Relaxed structures from a DFT study of the reaction Si-H + HF → Si-F + H2 of one molecule with one Si-H bond in hydrogenated amorphous silicon nitride (SiN:H) with 20% H (modelled as Si44N62H26)

They can include metastable forms, forms that only their symmetry keeps from distorting, and reference structures, such as a clean host or a free molecule. Many lattices were held, and may come from another functional. Learned potentials proposed many of the starting structures, and made any amorphous part.

A cell of the film after the reaction, with the volatile product taken out (1 F, 25 H, 62 N and 44 Si atoms), relaxed in r2SCAN+rVV10:
132
Lattice="11.4759 -0.229 0.0506 -0.2291 11.1888 0.0693 0.0506 0.0698 11.2441" pbc="T T T"
N 0.875 4.035 0.1
Si 1.252 8.504 0.06
N 10.531 1.611 0.293
H 2.901 1.83 0.262
Si 6.806 8.516 0.313
N 8.265 9.472 0.319
N 1.087 6.859 0.498
N 5.535 9.7 0.52
H 0.16 9.342 0.596
H 8.75 4.013 0.698
N 2.796 9.028 0.684
N 9.752 4.185 0.815
N 2.573 1.983 1.212
Si 1.48 3.3 1.53
H 6.027 6.703 1.454
H 5.013 1.163 1.666
N 6.615 7.506 1.657
Si 10.377 1.259 1.935
Si 8.773 9.763 2.013
Si 1.221 6.334 2.124
N 4.628 0.397 2.227
Si 5.476 10.179 2.231
N 10.252 10.702 2.348
N 1.956 4.758 2.355
Si 9.862 4.927 2.372
Si 2.81 9.046 2.421
Si 2.916 0.823 2.46
H 9.059 1.656 2.486
N 0.189 2.456 2.488
N 8.257 5.612 2.69
N 11.053 6.18 2.703
N 9.049 8.244 2.746
N 1.798 10.482 2.771
H 2.802 4.759 2.92
F 4.795 6.241 2.876
Si 7.706 7.21 2.892
N 7.181 10.259 2.852
N 2.167 7.519 2.964
N 4.479 9 3.058
Si 0.128 10.483 3.432
Si 10.299 7.456 3.638
N 2.446 1.879 3.777
Si 5.122 7.542 3.818
N 9.723 4.047 3.943
Si 0.769 2.096 4.028
H 4.701 0.846 4.228
Si 8.517 5.211 4.322
N 11.161 8.779 4.34
N 6.758 7.403 4.394
H 7.294 1.75 4.509
N 0.351 0.512 4.623
Si 2.508 7.299 4.618
Si 7.408 10.671 4.578
N 6.82 0.915 4.848
N 9.472 6.585 4.879
N 9.201 -0.002 4.965
H 9.707 10.493 5.039
H 7.39 4.84 5.149
N 4.138 7.155 5.14
N 4.364 0.837 5.193
N 0.451 3.311 5.237
H 5.411 4.908 5.206
N 1.734 5.933 5.307
N 2.048 8.788 5.343
Si 3.041 1.793 5.368
Si 10.267 3.637 5.511
N 3.267 3.454 5.78
Si 1.76 4.284 5.808
Si 0.439 8.873 5.87
N 6.981 9.608 5.932
H 2.733 9.134 6.008
Si 5.712 1.178 6.135
N 8.899 2.706 6.076
Si 7.08 7.895 6.101
Si 9.194 1.041 6.333
Si 4.805 4.078 6.259
Si 0.56 0.451 6.352
Si 9.893 6.477 6.521
N 2.03 1.233 6.626
N 5.967 2.837 6.612
Si 4.309 6.859 6.82
N -0.055 7.468 6.762
N 10.305 4.8 6.867
Si 1.359 6.521 6.895
N 8.426 7.22 7.046
Si 7.606 3.354 7.091
H 7.491 4.818 7.118
N 0.317 10.05 7.064
N 10.699 0.96 7.161
N 5.769 7.619 7.321
N 7.949 0.676 7.433
N 5.484 0.058 7.486
N 1.417 4.804 7.52
N 4.298 5.223 7.469
N 2.77 7.372 7.481
Si 6.788 10.443 7.461
H 2.247 1.538 7.571
H 8.201 7.225 8.042
Si 11.175 4.36 8.357
Si 2.963 4.858 8.537
H 4.342 2.029 8.668
N 7.951 2.97 8.74
Si 0.206 9.797 8.794
Si 10.771 1.129 8.867
Si 5.949 8.21 8.948
N 7.162 9.516 8.878
Si 5.026 0.771 9.011
Si 7.898 1.307 9.056
H 3.094 3.515 9.116
Si 2.795 7.705 9.144
N 10.876 2.848 9.214
N 0.583 0.272 9.289
H 7.666 3.648 9.436
N 10.112 9.022 9.371
H 10.064 8.009 9.519
N 9.285 0.421 9.604
N 11.224 5.49 9.56
N 4.309 8.459 9.567
N 1.424 8.739 9.568
N 2.597 6.032 9.737
H 2.756 11.169 9.8
N 6.478 0.99 9.942
Si 8.711 9.901 9.873
N 3.722 11.127 10.132
N 6.759 7.432 10.247
H 0.758 0.365 10.294
Si 1.058 5.693 10.563
H 6.386 6.546 10.58
H 6.52 0.314 10.71
Si 4.105 9.621 10.881
H 9.933 1.114 10.971
Si 10.843 3.291 10.956

A cell of the film with the gas or its products, at a minimum along the reaction's path (1 F, 27 H, 62 N and 44 Si atoms), relaxed in r2SCAN+rVV10:
134
Lattice="10.9457 0.0126 0.1342 0.0137 10.8447 -0.291 0.1327 -0.2902 11.6509" pbc="T T T"
N 7.631 4.188 -0.007
Si 2.051 7.428 -0.025
Si 4.775 0.772 0.103
N 9.933 9.266 0.06
N 3.535 6.462 0.217
N 4.473 4.034 0.27
N 9.367 6.553 0.262
N 6.478 6.572 0.405
H 2.012 2.711 0.455
N 1.052 3.1 0.472
Si 6.122 3.369 0.564
Si 7.929 5.696 0.801
H 8.012 0.057 1
Si 0.134 1.728 1.049
Si 10.151 7.893 1.101
N 5.044 8.724 1.212
N 1.216 0.363 1.306
N 0.962 7.538 1.307
Si 3.799 5.255 1.419
H 1.773 4.195 1.67
N 4.661 0.599 1.814
Si 5.853 7.341 1.821
F 10.24 4.721 1.911
H 3.204 2.648 2.007
N 5.832 3.232 2.347
N 2.404 4.785 2.262
Si 4.445 9.925 2.313
H 9.167 2.248 2.44
H 9.428 7.991 2.365
H 7.472 8.81 2.387
N 7.686 5.348 2.497
N 5 5.931 2.531
N 10.15 2.05 2.638
Si 4.428 2.15 2.602
N 2.815 9.483 2.634
Si 1.529 10.633 2.59
H 10.723 4.713 2.74
Si 1.624 8.161 2.803
N 6.948 8.113 2.928
H 8.521 5.005 2.961
Si 6.18 4.775 3.149
N 0.444 9.379 3.113
H 0.268 5.01 3.78
Si 1.778 5.134 3.789
N 1.304 1.159 3.882
N 5.225 10.118 3.864
N 2.015 6.885 3.965
Si 10.522 1.445 4.215
N 4.009 1.829 4.248
H 9.429 7.498 4.286
Si 6.264 8.832 4.33
N 9.36 0.13 4.49
H 4.72 7.114 4.597
Si 10.406 9.599 4.573
Si 2.392 2.094 4.908
N 6.244 4.684 4.904
H 2.092 7.279 4.905
Si 5.19 0.813 4.987
N 6.747 1.549 4.995
N 2.135 3.866 4.97
N 9.7 8.13 5.039
N 5.532 7.47 5.113
N 7.353 9.537 5.432
Si 7.954 0.331 5.52
H 8.87 4.324 5.509
Si 6.785 3.194 5.696
N 8.448 3.462 5.832
H 1.573 4.025 5.815
N 0.342 10.031 5.844
N 10.706 2.018 5.861
Si 6.339 6.188 5.926
H 3.114 9.629 5.952
Si 8.434 8.346 6.176
N 2.157 1.294 6.504
N 7.903 6.745 6.534
N 4.761 0.792 6.623
H 0.283 9.327 6.574
Si 0.518 0.777 6.729
Si 9.374 2.434 6.818
H 5.397 8.908 6.86
Si 3.27 0.061 6.966
H 9.934 5.229 6.988
N 8.45 0.936 7.068
H 2.946 6.476 7.25
N 6.101 3.197 7.33
N 5.592 5.934 7.442
N 8.937 9.081 7.622
Si 8.889 5.908 7.795
Si 5.275 1.823 7.935
N 5.246 8.742 7.851
H 9.875 3.086 8.018
H 1.042 5.325 8.03
N 3.119 6.699 8.233
Si 6.261 4.646 8.338
Si 9.013 -0.124 8.358
N 10.611 0.548 8.414
Si 4.79 7.184 8.376
H 8.658 8.55 8.449
H 7.791 2.428 8.513
N 3.369 -0.138 8.671
H 10.394 7.498 8.717
N 6.101 0.607 8.823
N 7.932 4.878 8.802
Si 5.04 10.139 8.804
N 9.751 6.77 9.023
N 4.111 2.433 9.111
Si 1.975 5.751 9.098
H 1.537 9.594 9.219
N 8.027 2.35 9.496
Si 2.96 1.267 9.596
N 1.379 1.954 9.594
N 5.347 4.739 9.766
N 8.384 10.589 9.752
Si 0.249 0.711 9.855
N 2.413 4.351 10.038
N 5.117 7.373 10.046
N 1.089 10.109 9.974
Si 7.174 1.006 10.087
Si 8.598 3.804 10.093
Si 4.04 3.756 10.198
N 10.366 4.212 10.266
Si 10.395 5.987 10.45
N 1.095 6.602 10.351
Si 0.999 3.396 10.47
N 5.291 9.941 10.514
Si 5.29 5.986 10.964
H 10.875 9.037 11.067
N 3.289 0.768 11.216
Si 4.634 8.545 11.204
N 2.91 8.705 11.306
Si 2.191 10.273 11.295
Si 9.179 10.402 11.308
N 10.25 0.958 11.462
N 6.244 1.535 11.46

A cell of the film with the gas or its products, at a minimum along the reaction's path (1 F, 27 H, 62 N and 44 Si atoms), relaxed in r2SCAN+rVV10:
134
Lattice="10.9457 0.0126 0.1342 0.0137 10.8447 -0.291 0.1327 -0.2902 11.6509" pbc="T T T"
N 7.638 4.185 0.001
Si 2.063 7.43 -0.018
N 9.933 9.243 0.048
Si 4.779 0.778 0.097
N 3.545 6.464 0.219
N 4.468 4.035 0.278
N 9.409 6.518 0.313
N 6.494 6.569 0.407
H 1.994 2.79 0.532
N 1.01 3.101 0.475
Si 6.122 3.375 0.565
Si 7.945 5.687 0.821
H 8.019 0.038 0.987
Si 0.138 1.696 1.009
Si 10.174 7.889 1.12
N 5.057 8.728 1.212
N 1.211 0.354 1.293
N 0.984 7.558 1.318
Si 3.783 5.262 1.435
H 1.701 4.296 1.698
N 4.674 0.614 1.807
Si 5.863 7.337 1.823
H 3.206 2.668 2.015
F 10.2 4.604 2.143
N 5.842 3.237 2.347
N 2.375 4.828 2.28
Si 4.466 9.939 2.307
H 9.111 1.967 2.423
H 10.196 3.648 2.397
H 9.444 8.019 2.376
H 7.482 8.807 2.382
N 7.686 5.364 2.511
N 5.002 5.931 2.53
N 10.113 2.094 2.611
Si 4.436 2.162 2.598
N 2.834 9.521 2.627
Si 1.545 10.657 2.587
Si 1.661 8.185 2.81
N 6.956 8.116 2.928
H 8.536 5.129 3.016
N 0.468 9.402 3.11
Si 6.184 4.782 3.153
Si 1.732 5.188 3.816
N 1.31 1.207 3.854
H 0.261 5.155 3.918
N 5.244 10.13 3.859
N 2.108 6.941 3.961
Si 10.536 1.464 4.218
N 4.019 1.834 4.241
H 9.488 7.472 4.296
Si 6.277 8.839 4.327
N 9.372 0.152 4.458
H 4.726 7.13 4.604
Si 10.415 9.61 4.556
Si 2.408 2.129 4.902
N 6.248 4.693 4.908
H 2.206 7.349 4.894
Si 5.199 0.823 4.982
N 6.756 1.561 4.991
N 2.16 3.885 4.975
N 9.713 8.143 5.028
N 5.542 7.482 5.117
N 7.374 9.548 5.421
Si 7.963 0.344 5.508
H 8.886 4.326 5.492
Si 6.791 3.206 5.697
N 8.453 3.479 5.84
H 1.579 4.029 5.809
N 0.333 10.052 5.832
N 10.709 2.036 5.856
Si 6.347 6.197 5.93
H 3.116 9.64 5.944
Si 8.449 8.35 6.166
N 2.161 1.303 6.49
N 7.914 6.753 6.538
N 4.767 0.802 6.618
H 0.296 9.338 6.555
Si 0.524 0.791 6.721
Si 9.378 2.446 6.818
H 5.368 8.897 6.854
Si 3.274 0.073 6.957
H 9.944 5.243 7.012
N 8.461 0.942 7.057
N 6.107 3.201 7.332
H 2.951 6.469 7.264
N 5.599 5.939 7.445
N 8.951 9.081 7.616
Si 8.893 5.917 7.812
N 5.243 8.742 7.85
Si 5.276 1.83 7.934
H 9.887 3.089 8.02
H 1.041 5.329 8.043
N 3.125 6.694 8.247
Si 9.019 -0.121 8.345
Si 6.262 4.649 8.342
N 10.615 0.553 8.404
Si 4.796 7.184 8.384
H 8.633 8.563 8.437
H 7.791 2.438 8.515
N 3.372 -0.129 8.662
N 6.103 0.611 8.817
N 7.932 4.879 8.807
H 10.366 7.521 8.766
Si 5.042 10.143 8.799
N 4.113 2.438 9.112
Si 1.976 5.751 9.109
N 9.738 6.775 9.058
H 1.548 9.588 9.208
N 8.039 2.347 9.494
Si 2.964 1.27 9.595
N 1.38 1.951 9.594
N 8.381 10.582 9.738
Si 0.256 0.701 9.842
N 5.349 4.738 9.771
N 2.41 4.346 10.05
N 1.095 10.1 9.963
Si 7.176 1.007 10.081
Si 8.597 3.805 10.096
N 5.135 7.373 10.051
Si 4.04 3.757 10.207
N 10.365 4.208 10.265
N 1.1 6.601 10.365
Si 0.994 3.392 10.467
Si 10.402 5.981 10.472
N 5.297 9.947 10.509
Si 5.301 5.985 10.971
H 10.874 9.007 11.053
N 3.291 0.764 11.212
Si 4.649 8.547 11.203
N 2.923 8.704 11.299
Si 2.199 10.265 11.283
Si 9.177 10.374 11.286
N 10.245 0.935 11.444
N 6.247 1.543 11.452

A cell of the film with the gas or its products, at a minimum along the reaction's path (1 F, 27 H, 62 N and 44 Si atoms), relaxed in r2SCAN+rVV10:
134
Lattice="10.9457 0.0126 0.1342 0.0137 10.8447 -0.291 0.1327 -0.2902 11.6509" pbc="T T T"
Si 2.053 7.386 -0.083
N 9.902 9.176 -0.028
N 4.477 3.99 0.213
N 3.55 6.428 0.153
N 9.44 6.418 0.288
N 6.505 6.534 0.346
N 0.958 3.09 0.423
H 1.936 2.758 0.477
Si 6.119 3.318 0.502
H 8.008 10.822 0.635
Si 7.942 5.632 0.754
Si 0.079 1.684 0.977
Si 10.16 7.84 1.06
N 1.182 0.331 1.229
N 0.966 7.508 1.248
N 5.036 8.685 1.154
Si 3.805 5.217 1.355
H 1.73 4.222 1.573
N 4.644 0.566 1.75
Si 5.86 7.305 1.757
H 3.197 2.624 1.93
N 2.392 4.764 2.167
N 5.835 3.186 2.285
H 9.418 7.966 2.308
H 7.485 8.761 2.341
Si 4.429 9.892 2.25
H 9.081 2.121 2.356
N 7.736 5.271 2.444
N 10.08 2.025 2.55
Si 4.415 2.12 2.535
N 5.024 5.882 2.461
Si 1.502 10.614 2.516
N 2.794 9.467 2.571
Si 1.609 8.142 2.743
N 6.942 8.073 2.875
H 8.582 5.039 2.964
N 0.418 9.358 3.03
Si 6.203 4.726 3.088
F 0.074 5.044 3.491
Si 1.69 5.121 3.655
N 1.263 1.151 3.791
N 5.208 10.088 3.801
N 1.987 6.853 3.877
Si 10.481 1.435 4.13
N 3.976 1.811 4.18
H 9.472 7.42 4.238
Si 6.249 8.801 4.271
N 9.323 0.112 4.406
H 4.74 7.052 4.507
Si 10.37 9.583 4.483
Si 2.344 2.09 4.817
N 2.028 3.858 4.843
N 6.238 4.652 4.84
H 2.188 7.213 4.81
Si 5.16 0.79 4.92
N 6.72 1.523 4.933
N 9.673 8.114 4.955
N 5.522 7.433 5.053
H 8.883 4.234 5.361
N 7.335 9.508 5.373
Si 7.928 0.304 5.455
Si 6.766 3.164 5.641
H 1.463 4.015 5.686
N 0.295 10.031 5.75
N 10.667 2 5.78
N 8.419 3.454 5.811
Si 6.339 6.155 5.867
H 3.062 9.62 5.879
Si 8.422 8.312 6.106
H 0.509 7.272 6.282
N 2.124 1.289 6.423
N 7.901 6.712 6.481
H 0.34 9.302 6.455
Si 0.486 0.763 6.646
N 4.731 0.766 6.556
Si 9.351 2.406 6.761
H 5.307 8.854 6.786
Si 3.232 0.051 6.893
H 0.992 7.261 6.855
N 8.431 0.902 7.004
H 9.937 5.204 6.964
H 2.984 6.333 7.214
N 6.079 3.157 7.269
N 5.59 5.895 7.38
N 8.93 9.035 7.557
Si 8.879 5.873 7.755
N 5.202 8.697 7.784
Si 5.252 1.785 7.873
H 9.871 3.035 7.965
H 1.033 5.234 8.007
N 3.125 6.606 8.191
Si 9.003 -0.166 8.283
N 10.597 0.511 8.34
Si 6.249 4.602 8.277
Si 4.784 7.133 8.324
H 7.769 2.376 8.449
H 8.571 8.533 8.371
N 3.339 -0.164 8.598
N 7.915 4.828 8.742
H 10.301 7.505 8.748
Si 5.008 10.1 8.733
N 6.076 0.562 8.753
N 9.706 6.726 9.022
N 4.095 2.396 9.053
Si 1.97 5.682 9.06
H 1.525 9.551 9.146
N 8.007 2.298 9.431
Si 2.941 1.232 9.538
N 1.357 1.905 9.54
N 5.337 4.699 9.708
N 8.362 10.532 9.675
Si 0.228 0.658 9.785
N 1.068 10.055 9.904
Si 7.154 0.952 10.017
Si 8.58 3.753 10.022
N 2.401 4.291 10.012
N 5.134 7.337 9.988
Si 4.034 3.712 10.151
N 10.347 4.156 10.189
N 1.093 6.547 10.302
Si 0.973 3.343 10.407
Si 10.397 5.922 10.411
N 5.268 9.904 10.444
Si 5.306 5.947 10.904
H 10.841 8.942 10.975
Si 4.627 8.505 11.142
N 3.268 0.727 11.153
N 2.901 8.665 11.241
Si 2.168 10.232 11.226
Si 9.157 10.328 11.229
N 10.218 0.894 11.386
N 6.231 1.487 11.393
N 7.76 3.845 11.583
Si 4.887 0.443 11.688

A cell of the film after the reaction, with the volatile product taken out (1 F, 25 H, 62 N and 44 Si atoms), relaxed in r2SCAN+rVV10:
132
Lattice="10.9457 0.0126 0.1342 0.0137 10.8447 -0.291 0.1327 -0.2902 11.6509" pbc="T T T"
Si 2.051 7.385 -0.086
N 9.903 9.176 -0.025
N 3.545 6.424 0.148
N 4.468 3.988 0.205
N 9.436 6.417 0.283
N 6.501 6.53 0.34
N 0.959 3.094 0.413
H 1.94 2.768 0.47
Si 6.112 3.318 0.495
H 8.011 10.825 0.637
Si 7.939 5.629 0.748
Si 0.086 1.685 0.975
Si 10.159 7.836 1.06
N 5.037 8.682 1.148
N 1.187 0.33 1.229
N 0.966 7.503 1.247
Si 3.801 5.215 1.352
H 1.722 4.233 1.57
N 4.64 0.562 1.746
Si 5.858 7.301 1.753
H 3.192 2.623 1.931
N 2.387 4.769 2.168
Si 4.43 9.887 2.247
N 5.83 3.185 2.278
H 9.421 7.958 2.31
H 7.489 8.751 2.338
H 9.093 2.134 2.358
N 7.733 5.266 2.437
Si 4.412 2.116 2.532
N 5.021 5.879 2.456
Si 1.505 10.604 2.514
N 10.09 2.019 2.552
N 2.796 9.456 2.57
Si 1.607 8.131 2.745
N 6.943 8.065 2.87
H 8.578 5.042 2.96
N 0.42 9.35 3.033
Si 6.2 4.722 3.083
F 0.065 5.021 3.491
Si 1.681 5.11 3.658
N 1.268 1.136 3.794
N 5.212 10.084 3.796
N 1.963 6.843 3.893
Si 10.487 1.422 4.131
N 3.979 1.805 4.178
H 9.504 7.396 4.264
Si 6.251 8.795 4.266
N 9.333 0.098 4.412
H 4.72 7.063 4.522
Si 10.382 9.568 4.493
Si 2.348 2.08 4.817
N 2.027 3.846 4.842
N 6.24 4.647 4.836
H 2.098 7.21 4.836
Si 5.165 0.785 4.916
N 6.726 1.517 4.928
N 5.519 7.431 5.049
N 9.69 8.1 4.974
H 8.891 4.226 5.356
N 7.34 9.499 5.367
Si 7.933 0.296 5.452
Si 6.772 3.159 5.635
H 1.466 4 5.687
N 10.673 1.985 5.782
N 8.427 3.445 5.804
N 0.317 10.007 5.761
Si 6.334 6.151 5.862
H 3.08 9.611 5.873
Si 8.424 8.305 6.105
N 2.13 1.278 6.422
N 7.894 6.708 6.477
H 0.294 9.29 6.481
Si 0.494 0.749 6.649
N 4.737 0.762 6.552
Si 9.355 2.397 6.759
H 5.34 8.86 6.785
Si 3.24 0.042 6.889
N 8.431 0.896 7.002
H 9.937 5.21 6.952
H 2.933 6.435 7.198
N 6.083 3.155 7.264
N 5.581 5.892 7.375
N 8.925 9.033 7.558
Si 8.877 5.872 7.747
N 5.217 8.699 7.781
Si 5.254 1.783 7.868
H 9.873 3.031 7.961
H 1.026 5.284 7.975
N 3.111 6.65 8.183
Si 9 -0.168 8.285
N 10.596 0.505 8.34
Si 6.246 4.602 8.27
Si 4.781 7.139 8.315
H 7.767 2.375 8.445
H 8.568 8.531 8.373
N 3.344 -0.17 8.594
N 7.914 4.828 8.735
H 10.302 7.506 8.741
Si 5.013 10.099 8.731
N 6.078 0.563 8.751
N 4.094 2.394 9.046
Si 1.963 5.704 9.041
N 9.706 6.727 9.013
H 1.526 9.547 9.146
N 8.009 2.296 9.426
Si 2.943 1.228 9.532
N 1.358 1.903 9.534
N 5.335 4.697 9.701
N 8.362 10.532 9.677
Si 0.23 0.656 9.784
N 1.069 10.053 9.903
Si 7.155 0.952 10.016
Si 8.578 3.753 10.015
N 2.396 4.3 9.982
N 5.128 7.334 9.982
Si 4.027 3.714 10.137
N 10.346 4.157 10.179
N 1.088 6.55 10.299
Si 0.973 3.347 10.393
Si 10.394 5.923 10.405
N 5.27 9.902 10.442
Si 5.302 5.945 10.898
H 10.842 8.941 10.978
N 3.269 0.725 11.148
Si 4.626 8.502 11.137
N 2.901 8.664 11.239
Si 2.17 10.23 11.224
Si 9.159 10.329 11.231
N 10.222 0.893 11.386
N 6.229 1.486 11.39
N 7.756 3.844 11.576
Si 4.886 0.44 11.685

A cell of the film with the gas or its products, at a minimum along the reaction's path (1 F, 27 H, 62 N and 44 Si atoms), relaxed in r2SCAN+rVV10:
134
Lattice="11.4759 -0.229 0.0506 -0.2291 11.1888 0.0693 0.0506 0.0698 11.2441" pbc="T T T"
N 1.016 3.88 0.056
Si 1.255 8.41 0.062
N 10.504 1.688 0.268
H 2.923 1.762 0.333
Si 6.799 8.466 0.322
N 8.26 9.417 0.323
N 1.125 6.752 0.505
N 5.533 9.649 0.529
H 0.143 9.204 0.62
N 2.789 8.971 0.676
H 8.856 3.891 0.777
N 9.83 4.2 0.85
N 2.639 1.942 1.293
H 6.116 6.587 1.429
Si 1.505 3.212 1.584
H 5.022 1.145 1.717
N 6.612 7.441 1.665
Si 10.377 1.252 1.896
Si 8.778 9.732 2.007
Si 1.229 6.285 2.148
Si 5.481 10.146 2.237
N 4.652 0.363 2.265
N 10.259 10.681 2.319
N 1.935 4.699 2.377
Si 9.884 4.913 2.399
Si 2.825 9.005 2.415
Si 2.942 0.772 2.518
H 9.065 1.628 2.481
N 0.202 2.393 2.505
N 8.27 5.582 2.707
N 11.069 6.168 2.723
N 9.056 8.215 2.749
N 7.185 10.219 2.85
N 1.81 10.435 2.781
H 4.851 6.314 2.893
Si 7.716 7.18 2.906
N 2.201 7.464 2.953
H 2.682 4.663 3.068
N 4.481 8.975 3.055
Si 0.131 10.448 3.422
Si 10.3 7.431 3.646
N 2.445 1.824 3.83
Si 5.139 7.478 3.762
N 9.738 4.024 3.963
Si 0.766 2.032 4.055
H 4.692 0.799 4.267
Si 8.523 5.183 4.339
N 11.168 8.743 4.336
N 6.775 7.373 4.398
H 7.273 1.716 4.506
N 0.355 0.448 4.637
Si 2.538 7.253 4.607
Si 7.41 10.643 4.573
N 9.199 -0.012 4.94
N 6.81 0.878 4.851
N 9.484 6.554 4.891
H 9.716 10.496 5.01
H 5.383 4.802 5.096
N 4.162 7.12 5.115
N 4.36 0.787 5.234
H 7.4 4.81 5.171
N 0.451 3.26 5.258
N 1.759 5.878 5.289
N 2.053 8.728 5.337
Si 3.031 1.732 5.426
Si 10.27 3.595 5.526
N 3.262 3.398 5.821
Si 1.764 4.234 5.817
Si 0.444 8.818 5.861
N 7.007 9.58 5.934
H 2.738 9.093 5.992
N 8.907 2.671 6.097
Si 7.099 7.869 6.096
Si 5.72 1.136 6.157
Si 4.819 4.034 6.221
Si 9.192 0.999 6.331
Si 0.558 0.376 6.37
Si 9.904 6.432 6.53
N 5.976 2.803 6.617
N 2.015 1.173 6.673
Si 4.342 6.856 6.786
N -0.035 7.407 6.771
N 10.324 4.758 6.885
Si 1.395 6.486 6.867
Si 7.611 3.314 7.112
H 7.501 4.779 7.137
N 8.437 7.178 7.052
N 0.312 9.97 7.066
N 10.683 0.866 7.155
N 5.787 7.612 7.314
N 7.947 0.643 7.435
N 4.349 5.226 7.397
N 5.493 0.012 7.504
N 1.439 4.784 7.527
N 2.796 7.338 7.466
Si 6.796 10.404 7.467
H 2.197 1.49 7.625
H 8.201 7.183 8.044
Si 11.21 4.241 8.334
Si 3.048 4.848 8.483
H 4.381 1.997 8.677
N 7.957 2.93 8.762
Si 0.177 9.69 8.793
Si 10.772 1.028 8.862
Si 5.955 8.181 8.947
N 7.168 9.475 8.883
Si 5.037 0.734 9.03
H 3.324 3.541 9.038
Si 7.909 1.26 9.067
Si 2.809 7.675 9.127
N 10.906 2.737 9.157
N 0.532 0.135 9.281
N 10.079 8.924 9.364
H 7.599 3.576 9.458
H 9.989 7.916 9.514
N 9.285 0.359 9.609
N 4.312 8.425 9.563
N 1.401 8.635 9.568
N 11.216 5.177 9.721
N 2.625 5.993 9.703
H 2.992 0.061 9.846
F 2.124 2.138 9.86
Si 8.706 9.845 9.878
N 6.495 0.945 9.956
H 0.84 0.296 10.239
N 6.752 7.388 10.249
N 3.741 11.087 10.152
H 1.705 2.897 10.375
Si 1.162 5.589 10.581
H 6.37 6.501 10.568
H 6.54 0.268 10.723
H 9.934 1.168 10.945
Si 10.875 3.381 10.86
Si 4.104 9.581 10.884

A cell of the film with the gas or its products, at a minimum along the reaction's path (1 F, 27 H, 62 N and 44 Si atoms), relaxed in r2SCAN+rVV10:
134
Lattice="11.4759 -0.229 0.0506 -0.2291 11.1888 0.0693 0.0506 0.0698 11.2441" pbc="T T T"
N 0.818 3.972 0.098
H 2.863 1.771 0.235
H 4.655 4.821 0.2
N 10.488 1.534 0.282
Si 6.767 8.428 0.303
N 8.23 9.382 0.303
H 5.281 4.462 0.4
N 1.047 6.788 0.485
N 5.502 9.616 0.51
H 0.129 9.274 0.577
H 8.702 3.957 0.675
N 2.765 8.95 0.669
N 9.705 4.113 0.797
N 2.524 1.904 1.186
H 6.053 6.565 1.409
Si 1.435 3.221 1.512
H 4.971 1.088 1.625
N 6.568 7.408 1.647
Si 10.336 1.178 1.923
Si 8.737 9.681 1.996
Si 1.185 6.258 2.109
N 4.592 0.33 2.2
Si 5.436 10.107 2.22
N 1.922 4.68 2.33
N 10.216 10.622 2.332
Si 2.878 0.749 2.434
Si 9.825 4.849 2.357
Si 2.784 8.973 2.408
H 9.017 1.572 2.475
N 0.147 2.377 2.475
N 8.218 5.533 2.676
N 11.017 6.103 2.69
N 9.011 8.164 2.733
N 7.147 10.175 2.835
N 1.763 10.405 2.753
H 4.796 6.284 2.879
Si 7.667 7.132 2.887
N 2.15 7.433 2.943
H 2.7 4.648 2.985
N 4.44 8.943 3.057
Si 0.095 10.406 3.414
Si 10.262 7.379 3.624
N 2.41 1.805 3.754
Si 5.084 7.434 3.767
N 9.687 3.969 3.927
Si 0.734 2.016 4.012
H 4.66 0.754 4.213
Si 8.48 5.133 4.308
N 11.129 8.701 4.322
N 6.725 7.317 4.383
H 7.23 1.656 4.477
N 0.323 0.431 4.609
Si 2.483 7.216 4.601
Si 7.38 10.581 4.563
N 6.781 0.816 4.836
N 9.171 -0.08 4.946
N 9.437 6.506 4.865
H 9.681 10.419 5.018
H 7.357 4.757 5.138
N 4.106 7.056 5.121
N 4.32 0.752 5.177
N 0.415 3.234 5.22
H 5.385 4.835 5.212
Si 3.004 1.719 5.346
N 1.69 5.854 5.282
N 2.015 8.699 5.332
Si 10.23 3.556 5.496
N 3.233 3.384 5.747
Si 1.723 4.207 5.788
Si 0.405 8.798 5.852
N 6.967 9.516 5.917
H 2.705 9.058 5.985
Si 5.672 1.079 6.12
N 8.864 2.624 6.062
Si 7.045 7.805 6.083
Si 4.771 3.988 6.249
Si 0.534 0.378 6.339
Si 9.164 0.959 6.316
Si 9.854 6.396 6.507
N 1.997 1.172 6.613
N 5.93 2.744 6.587
N -0.096 7.395 6.745
Si 4.279 6.771 6.8
N 10.271 4.721 6.851
Si 1.315 6.45 6.866
N 8.385 7.125 7.035
N 0.292 9.975 7.048
N 10.67 0.885 7.145
Si 7.566 3.264 7.074
H 7.445 4.728 7.102
N 5.735 7.531 7.306
N 7.926 0.586 7.419
Si 6.769 10.351 7.443
N 5.462 -0.048 7.466
H 2.197 1.518 7.549
N 1.38 4.733 7.5
N 4.258 5.13 7.465
N 2.735 7.275 7.47
H 8.155 7.115 8.029
Si 11.132 4.283 8.345
Si 2.9 4.837 8.499
H 4.376 1.937 8.62
N 7.905 2.881 8.725
Si 0.176 9.723 8.779
Si 10.74 1.052 8.853
Si 5.917 8.127 8.933
N 7.139 9.424 8.861
Si 5.01 0.678 8.991
Si 7.87 1.217 9.042
Si 2.761 7.635 9.13
N 10.833 2.774 9.203
F 2.974 3.385 9.152
N 0.552 0.196 9.274
H 7.578 3.547 9.417
N 10.085 8.941 9.354
N 11.189 5.426 9.535
H 10.04 7.926 9.493
N 9.259 0.336 9.59
N 4.276 8.381 9.551
N 1.394 8.666 9.552
N 2.558 5.963 9.732
H 2.731 11.101 9.783
N 6.459 0.887 9.931
Si 8.682 9.814 9.858
N 3.696 11.048 10.114
N 6.717 7.344 10.237
H 0.739 0.294 10.276
Si 1.01 5.621 10.552
H 6.323 6.465 10.567
H 6.505 0.201 10.69
Si 10.796 3.211 10.948
Si 4.073 9.544 10.866
H 9.898 1.031 10.956
Si 1.271 8.503 11.29
